Relaxed structures: In0.75Al0.25As0.5Sb0.5/InAs0.375Sb0.625 on In0.75Al0.25As0.5Sb0.5(001)

Each layer is strained to the substrate's lattice, and an alloy is one quasirandom cell.

Bulk In0.75Al0.25As0.5Sb0.5, strained in its (001) plane (4 Al, 8 As, 12 In and 8 Sb atoms), relaxed in r2SCAN+rVV10:
32
Lattice="8.7808 0 0 0 8.7808 0 0 0 12.3678" pbc="T T T"
In 4.324 4.384 0.7
Al 4.384 0.003 0.8
In 0.089 4.489 0.797
In 8.765 8.724 0.891
As 2.33 8.757 2.199
As 6.43 0.054 2.267
As 2.249 4.425 2.288
Sb 6.554 4.33 2.379
In 2.259 2.176 3.685
Al 6.506 2.038 3.766
In 2.342 6.615 3.77
In 6.428 6.715 3.881
Sb 8.716 2.131 5.237
Sb 0.029 6.62 5.328
Sb 4.438 2.165 5.455
As 4.345 6.625 5.512
Al 4.39 4.512 6.831
In 8.753 4.352 6.935
Al 4.292 8.671 6.935
In 0.114 0.013 7.04
Sb 2.312 4.41 8.478
Sb 6.444 4.436 8.51
As 2.341 8.737 8.454
Sb 6.479 8.743 8.459
In 2.365 2.069 10.022
In 6.423 2.171 10.134
In 2.255 6.694 10.145
In 6.556 6.621 10.253
Sb 0.035 2.182 11.582
As 0.034 6.638 11.64
As 4.353 2.059 11.75
As 4.378 6.718 11.763

Bulk InAs0.375Sb0.625, strained in its (001) plane (InAs0.375Sb0.625), relaxed in r2SCAN+rVV10:
{"group": "Pm", "cell": {"a": 8.781, "b": 8.781, "c": 13.048, "beta": 90.0}, "sites": [["As", "1a", 0.0052, 0, 0.4327], ["As", "1a", 0.4961, 0, 0.4332], ["As", "1a", 0.4962, 0, 0.9423], ["As", "1b", 0.4939, 0.5, 0.4332], ["As", "2c", 0.2552, 0.2464, 0.1919], ["In", "1a", 0.2515, 0, 0.3118], ["In", "1a", 0.2617, 0, 0.8178], ["In", "1a", 0.7373, 0, 0.8208], ["In", "1a", 0.7504, 0, 0.325], ["In", "1b", 0.2496, 0.5, 0.8082], ["In", "1b", 0.2606, 0.5, 0.3042], ["In", "1b", 0.7374, 0.5, 0.3172], ["In", "1b", 0.7502, 0.5, 0.8117], ["In", "2c", 0.0011, 0.2374, 0.5562], ["In", "2c", 0.0118, 0.2499, 0.0733], ["In", "2c", 0.4898, 0.2389, 0.0646], ["In", "2c", 0.498, 0.2498, 0.5478], ["Sb", "1a", 0.0026, 0, 0.9418], ["Sb", "1b", 0.0034, 0.5, 0.9417], ["Sb", "1b", 0.0037, 0.5, 0.4338], ["Sb", "1b", 0.4966, 0.5, 0.941], ["Sb", "2c", 0.2538, 0.2452, 0.6834], ["Sb", "2c", 0.7455, 0.2455, 0.6834], ["Sb", "2c", 0.7466, 0.2461, 0.1912]]}

A superlattice of the two layers (6 Al, 23 As, 42 In and 25 Sb atoms), relaxed in r2SCAN:
96
Lattice="8.7808 0 0 0 8.7808 0 0 0 38.127" pbc="T T T"
In 4.321 4.38 0.596
Al 4.362 0.031 0.687
In 0.004 0.068 0.806
In 0.087 4.334 0.757
As 2.34 0.005 2.134
As 6.42 0.087 2.166
As 2.264 4.397 2.223
Sb 6.531 4.307 2.312
Al 6.48 2.035 3.718
In 2.287 2.178 3.659
In 2.325 6.613 3.685
In 6.439 6.726 3.783
Sb 8.712 2.128 5.176
Sb 0.024 6.624 5.27
Sb 4.447 2.162 5.44
As 4.347 6.629 5.428
Al 4.394 4.526 6.784
In 8.747 4.35 6.883
Al 4.296 8.658 6.893
In 0.12 0.016 6.995
Sb 2.313 4.411 8.435
As 2.348 8.734 8.421
Sb 6.48 8.737 8.423
Sb 6.441 4.438 8.473
In 2.372 2.07 9.999
In 6.416 2.168 10.102
In 2.263 6.69 10.12
In 6.551 6.62 10.225
Sb 0.031 2.18 11.554
As 0.034 6.639 11.601
As 4.359 2.057 11.746
As 4.383 6.716 11.76
In 4.33 4.382 13.087
In 0.092 4.497 13.13
Al 4.397 0.001 13.183
In 8.761 8.715 13.231
As 2.315 8.744 14.555
As 6.457 0.036 14.669
As 2.227 4.433 14.652
Sb 6.584 4.334 14.75
In 2.192 2.168 16.029
Al 6.57 2.047 16.143
In 2.321 6.619 16.158
In 6.452 6.691 16.311
Sb 8.732 2.141 17.711
Sb 4.425 2.174 17.698
Sb 0.052 6.621 17.802
As 4.325 6.605 17.875
In 0.086 4.363 19.438
In 4.318 4.421 19.379
In 4.289 8.75 19.419
In 0.117 0.014 19.525
As 2.224 4.364 21.014
Sb 6.57 4.382 21.043
As 2.238 0.018 21.084
Sb 6.56 0.005 21.059
In 2.256 6.566 22.539
In 2.223 2.208 22.615
In 6.499 6.581 22.733
In 6.572 2.197 22.773
As 0.04 2.198 24.189
As 4.357 2.199 24.221
As 4.33 6.579 24.211
Sb 0.038 6.58 24.272
In 4.37 4.391 25.727
In 4.367 8.778 25.724
In 0.013 0.129 25.837
In 0.01 4.259 25.841
Sb 2.228 0.048 27.513
Sb 6.546 0.044 27.505
Sb 2.229 4.344 27.506
Sb 6.545 4.348 27.5
In 2.187 6.582 29.145
In 6.593 6.581 29.182
In 2.294 2.201 29.279
In 6.473 2.202 29.307
Sb 0.019 2.215 30.908
As 4.359 2.208 30.898
Sb 0.027 6.568 30.9
Sb 4.366 6.581 30.88
In 4.314 0.104 32.485
In 4.302 4.295 32.518
In 0.099 -0.001 32.598
In 0.103 4.394 32.666
As 2.243 0.037 34.128
Sb 6.561 0.051 34.151
As 2.259 4.363 34.214
Sb 6.536 4.351 34.21
In 2.324 6.632 35.646
In 2.213 2.155 35.749
In 6.421 6.617 35.813
In 6.588 2.174 35.955
As 0.064 2.186 37.348
Sb 0.021 6.605 37.266
As 4.34 2.073 37.369
As 4.33 6.72 37.4
